Relaxed structures from a DFT study of the etch step (*O)2SiF2 + PF3(g) → (*O)SiF3 + *OPF2 (PF3 breaking the Si-O back bond; once the site has reacted with 1 HF) on amorphous SiO2 with 4.1 OH per nm²

They can include metastable forms, forms that only their symmetry keeps from distorting, and reference structures, such as a clean host or a free molecule. Many lattices were held, and may come from another functional. Learned potentials proposed many of the starting structures, and made any amorphous part.

A slab (5 F, 12 H, 59 O, 1 P and 29 Si atoms), relaxed in r2SCAN+rVV10 with the first 34 atoms held:
106
Lattice="12.0481 0 0 -0.1842 12.0409 0 0 0 25" pbc="T T F"
H 6.495 8.504 6
H 1.397 2.37 6.221
H 5.891 4.253 6.189
H 11.44 11.547 6.236
O 0.269 11.59 6.618
O 0.771 2.226 6.933
O 8.161 3.645 7.092
H 10.634 4.226 7.212
Si 6.606 3.958 7.436
Si 6.571 8.685 7.449
Si 0.771 0.764 7.654
O 7.192 10.182 7.744
H 2.94 4.14 7.884
Si 9.444 3.98 8.027
O 5.941 2.668 8.148
O 7.549 7.546 8.092
O 5.076 8.57 8.086
O 2.237 0.405 8.21
O 6.488 5.182 8.481
O 9.145 0.083 8.704
O 11.695 0.874 8.784
O 9.067 5.368 8.81
O 3.884 10.753 8.875
O 9.703 2.679 8.951
Si 7.654 6.183 8.968
Si 7.948 10.878 9
Si 3.326 0.06 9.346
Si 10.2 1.178 9.301
Si 4.285 9.267 9.312
O 8.806 9.659 9.647
O 2.968 8.441 9.835
O 6.863 11.426 10.101
O 5.329 9.28 10.562
O 2.308 11.819 10.685
Si 2.947 4.262 9.35
O 2.951 5.862 9.483
Si 5.349 2.519 9.649
O 4.479 1.151 9.66
O 4.321 3.709 10
O 1.721 3.562 10.186
O 7.352 6.482 10.525
Si 2.868 7.015 10.581
O 6.593 2.652 10.668
O 10.26 1.031 10.905
Si 9.279 9.539 11.194
O 1.459 6.79 11.354
O 10.833 9.901 11.378
O 4.183 7.015 11.546
Si 1.29 3.232 11.728
Si 7.157 11.547 11.71
O 11.728 3.045 11.796
O 9.01 8.064 11.763
O 9.047 3.131 11.911
Si 4.99 8.391 11.905
Si 10.373 2.189 12.04
Si 7.508 2.566 12.009
Si 7.694 7.141 11.952
O 8.41 10.593 12.057
Si 2.074 0.264 12.16
O 7.727 0.976 12.2
O 2.047 1.886 12.255
O 0.386 11.763 12.349
O 6.435 8.018 12.509
O 1.698 4.511 12.666
Si 11.656 10.39 12.672
Si 1.226 6.064 12.787
O 5.977 11.126 12.75
O 3.981 9.205 12.867
O 8.029 6.053 13.076
O 0.597 9.179 13.066
O 6.729 3.241 13.238
O 2.824 11.59 13.28
O 11.751 6.122 13.359
O 10.424 1.462 13.484
O 2.051 7.022 13.833
H 7.258 3.72 13.907
O 10.678 10.837 13.902
Si 3.427 10.246 13.969
Si 1.289 8.393 14.315
Si 6.081 11.165 14.385
Si 10.769 0.298 14.529
F 4.314 2.155 14.62
Si 8.279 6.207 14.674
O 6.464 0.651 14.921
Si 11.297 6.54 14.887
O 9.734 6.885 14.922
O 2.346 9.463 14.908
O 4.65 10.662 14.935
O 7.229 10.183 14.967
H 8.132 10.528 15.001
O 8.211 4.649 15.124
O 0.062 0.753 15.308
O 0.108 7.883 15.304
H 7.164 8.05 15.326
O 7.165 7.088 15.434
O 9.489 0.133 15.574
Si 5.45 1.697 15.593
O 11.529 5.332 15.939
H 8.314 4.353 16.031
H 0.338 0.275 16.094
F 6.253 2.935 16.125
H 0.358 4.964 16.069
F 9.32 2.355 16.562
F 4.745 1.059 16.845
P 9.002 0.836 16.923
F 10.301 0.606 17.814
